Relaxed structures: Pm-3m RuAl(100) on Pnnm OsP2(101)

4 cells of RuAl(100) on 1 of OsP2(101), with [001] along [10-1]; the film is strained by −1.1% and −1.4% in the plane and +1.4% along its normal. The learned potential PET-MAD placed the film on the substrate, for up to three pairs of terminations. DFT then relaxed up to 6 Å on each side of the interface, with the rest of the substrate held and the rest of the film rigid, and the same atoms of each slab alone.

The interface (16 Al, 18 Os, 36 P and 16 Ru atoms), relaxed in r2SCAN+rVV10:
86
Lattice="5.8719 0 0 0 5.8946 0 0 0 46.08" pbc="T T F"
P 5.146 3.721 6.601
P 2.208 5.129 6.597
Os 2.994 3.022 7.006
Os 0.06 5.828 7.008
P 3.725 0.76 7.113
P 0.787 2.197 7.112
P 3.655 3.693 9.034
P 0.72 5.153 9.034
Os 4.367 0.008 9.453
Os 1.428 2.942 9.45
P 2.166 0.752 9.844
P 5.098 2.198 9.844
P 2.19 3.696 11.543
P 5.126 5.146 11.543
Os 2.907 0 11.956
Os 5.843 2.947 11.956
P 0.689 0.748 12.369
P 3.625 2.199 12.369
P 0.727 3.696 14.083
P 3.663 5.146 14.083
Os 1.444 0 14.496
Os 4.38 2.947 14.496
P 5.098 0.748 14.909
P 2.162 2.199 14.909
P 5.136 3.696 16.622
P 2.2 5.146 16.622
Os 5.853 0 17.036
Os 2.917 2.947 17.036
P 3.634 0.748 17.449
P 0.698 2.199 17.449
P 3.672 3.696 19.162
P 0.736 5.146 19.162
Os 4.39 0 19.576
Os 1.454 2.947 19.576
P 2.171 0.748 19.989
P 5.107 2.199 19.989
P 2.209 3.696 21.702
P 5.145 5.146 21.702
Os 2.926 0 22.116
Os 5.862 2.947 22.116
P 0.708 0.748 22.529
P 3.644 2.199 22.529
P 0.754 3.68 24.23
P 3.689 5.161 24.234
Os 1.461 5.887 24.64
Os 4.394 2.96 24.656
P 5.12 0.75 25.108
P 2.204 2.187 25.102
P 2.112 5.018 26.712
P 5.065 3.809 26.781
Os 0.03 0.058 27.199
Os 2.907 2.933 27.208
P 0.565 2.318 27.532
P 3.394 0.337 27.941
Ru 4.739 1.649 29.136
Ru 1.687 4.494 29.117
Ru 4.59 4.532 29.081
Ru 1.765 1.475 29.204
Al 3.202 0.027 30.726
Al 0.222 0.055 30.685
Al 3.179 3.049 30.677
Al 0.271 3.079 30.722
Ru 1.724 1.547 32.16
Ru 4.657 1.567 32.154
Ru 1.714 4.505 32.186
Ru 4.649 4.501 32.177
Al 0.249 0.09 33.689
Al 3.192 0.091 33.693
Al 0.255 3.022 33.69
Al 3.185 3.025 33.691
Ru 1.722 1.557 35.188
Ru 4.658 1.557 35.188
Ru 1.722 4.504 35.188
Ru 4.658 4.504 35.188
Al 0.255 0.083 36.657
Al 3.191 0.083 36.657
Al 0.255 3.03 36.657
Al 3.191 3.03 36.657
Ru 1.723 1.556 38.212
Ru 4.659 1.556 38.212
Ru 1.723 4.503 38.212
Ru 4.659 4.503 38.212
Al 0.255 0.085 39.511
Al 3.191 0.085 39.511
Al 0.255 3.032 39.511
Al 3.191 3.032 39.511

The strained slab of Pm-3m RuAl(100) alone (16 Al and 16 Ru atoms), relaxed in r2SCAN+rVV10:
32
Lattice="5.8719 0 0 0 5.8946 0 0 0 24" pbc="T T F"
Ru 4.445 1.381 6.864
Ru 1.914 1.792 6.864
Ru 1.509 4.328 6.864
Ru 4.85 4.74 6.864
Al 3.092 0.025 8.351
Al 0.331 0.201 8.351
Al 0.156 2.973 8.351
Al 3.267 3.148 8.351
Ru 1.74 1.615 9.809
Ru 4.619 1.558 9.809
Ru 1.683 4.505 9.809
Ru 4.676 4.563 9.809
Al 0.258 0.128 11.322
Al 3.164 0.098 11.322
Al 0.229 3.045 11.321
Al 3.194 3.075 11.322
Ru 1.711 1.587 12.809
Ru 4.647 1.587 12.809
Ru 1.711 4.534 12.809
Ru 4.647 4.534 12.809
Al 0.244 0.113 14.278
Al 3.18 0.113 14.278
Al 0.244 3.06 14.278
Al 3.18 3.06 14.278
Ru 1.712 1.585 15.833
Ru 4.648 1.585 15.833
Ru 1.712 4.533 15.833
Ru 4.648 4.533 15.833
Al 0.244 0.115 17.132
Al 3.18 0.115 17.132
Al 0.244 3.062 17.132
Al 3.18 3.062 17.132
